Relaxed structures from a DFT study of these cases:
- Al migration by the vacancy mechanism in Ti2AlC (P63/mmc)
- a neutral Al vacancy in Ti2AlC (P63/mmc)

They can include metastable forms and reference structures, such as a clean host or a free molecule. Learned potentials proposed many of the starting structures, and made any amorphous part.

The perfect supercell (32 Al, 32 C and 64 Ti atoms), relaxed in r2SCAN:
128
Lattice="6.1095 -10.582 0 -6.1095 -10.582 0 0 0 -13.7167" pbc="T T T"
Ti -0.004 -19.401 -12.571
Ti -1.532 -16.755 -12.571
Ti 1.523 -16.755 -12.571
Ti -3.059 -14.11 -12.571
Ti -0.004 -14.11 -12.571
Ti 3.051 -14.11 -12.571
Ti -4.586 -11.464 -12.571
Ti -1.532 -11.464 -12.571
Ti 1.523 -11.464 -12.571
Ti 4.578 -11.464 -12.571
Ti -3.059 -8.819 -12.571
Ti -0.004 -8.819 -12.571
Ti 3.05 -8.819 -12.571
Ti -1.532 -6.173 -12.571
Ti 1.523 -6.173 -12.571
Ti -0.004 -3.528 -12.571
Al -0.004 -17.636 -10.288
Al -1.531 -14.99 -10.288
Al 1.523 -14.99 -10.288
Al -3.059 -12.345 -10.288
Al -0.004 -12.344 -10.288
Al 3.051 -12.345 -10.288
Al -4.586 -9.699 -10.288
Al -1.531 -9.7 -10.288
Al 1.523 -9.699 -10.288
Al 4.578 -9.699 -10.288
Al -3.058 -7.053 -10.288
Al -0.004 -7.054 -10.288
Al 3.051 -7.053 -10.288
Al -1.531 -4.408 -10.288
Al 1.523 -4.408 -10.288
Al -0.004 -1.762 -10.288
Ti -0.004 -19.401 -8.005
Ti -1.531 -16.756 -8.005
Ti 1.524 -16.756 -8.005
Ti -3.058 -14.11 -8.005
Ti -0.004 -14.11 -8.005
Ti 3.051 -14.11 -8.005
Ti -4.586 -11.464 -8.005
Ti -1.531 -11.465 -8.005
Ti 1.524 -11.465 -8.005
Ti 4.579 -11.464 -8.005
Ti -3.058 -8.819 -8.005
Ti -0.004 -8.819 -8.005
Ti 3.051 -8.819 -8.005
Ti -1.531 -6.173 -8.005
Ti 1.524 -6.174 -8.005
Ti -0.004 -3.528 -8.005
C 1.524 -18.519 -6.859
C -0.003 -15.873 -6.859
C 3.051 -15.873 -6.859
C -1.531 -13.228 -6.859
C 1.524 -13.228 -6.859
C 4.579 -13.228 -6.859
C -3.058 -10.582 -6.859
C -0.004 -10.582 -6.859
C 3.051 -10.582 -6.859
C 6.106 -10.582 -6.859
C -1.531 -7.937 -6.859
C 1.524 -7.937 -6.859
C 4.579 -7.937 -6.859
C -0.003 -5.291 -6.859
C 3.051 -5.291 -6.859
C 1.524 -2.646 -6.859
Ti -0.003 -17.637 -5.713
Ti -1.531 -14.991 -5.713
Ti 1.524 -14.991 -5.713
Ti -3.058 -12.346 -5.713
Ti -0.003 -12.346 -5.713
Ti 3.051 -12.346 -5.713
Ti -4.586 -9.7 -5.713
Ti -1.531 -9.7 -5.713
Ti 1.524 -9.7 -5.713
Ti 4.579 -9.7 -5.713
Ti -3.058 -7.055 -5.713
Ti -0.004 -7.055 -5.713
Ti 3.051 -7.055 -5.713
Ti -1.531 -4.409 -5.713
Ti 1.524 -4.409 -5.713
Ti -0.004 -1.764 -5.713
Al -0.004 -19.402 -3.43
Al -1.531 -16.756 -3.43
Al 1.524 -16.757 -3.43
Al -3.058 -14.111 -3.43
Al -0.003 -14.111 -3.43
Al 3.051 -14.111 -3.43
Al -4.586 -11.465 -3.43
Al -1.531 -11.466 -3.43
Al 1.523 -11.466 -3.43
Al 4.578 -11.466 -3.43
Al -3.058 -8.82 -3.43
Al -0.004 -8.82 -3.43
Al 3.051 -8.82 -3.43
Al -1.532 -6.174 -3.43
Al 1.523 -6.175 -3.43
Al -0.004 -3.529 -3.43
Ti -0.004 -17.636 -1.147
Ti -1.531 -14.991 -1.147
Ti 1.523 -14.991 -1.147
Ti -3.059 -12.345 -1.147
Ti -0.004 -12.345 -1.147
Ti 3.051 -12.345 -1.147
Ti -4.586 -9.7 -1.147
Ti -1.532 -9.7 -1.147
Ti 1.523 -9.7 -1.147
Ti 4.578 -9.7 -1.147
Ti -3.059 -7.054 -1.147
Ti -0.004 -7.054 -1.147
Ti 3.051 -7.055 -1.147
Ti -1.531 -4.409 -1.147
Ti 1.523 -4.409 -1.147
Ti -0.004 -1.764 -1.147
C 1.523 -18.518 -0.001
C -0.004 -15.873 -0.001
C 3.051 -15.873 -0.001
C -1.532 -13.228 -0.001
C 1.523 -13.227 -0.001
C 4.578 -13.228 -0.001
C -3.059 -10.582 -0.001
C -0.004 -10.582 -0.001
C 3.05 -10.582 -0.001
C 6.105 -10.582 -0.001
C -1.532 -7.937 -0.001
C 1.523 -7.937 -0.001
C 4.578 -7.936 -0.001
C -0.004 -5.291 -0.001
C 3.051 -5.291 -0.001
C 1.523 -2.646 -0.001
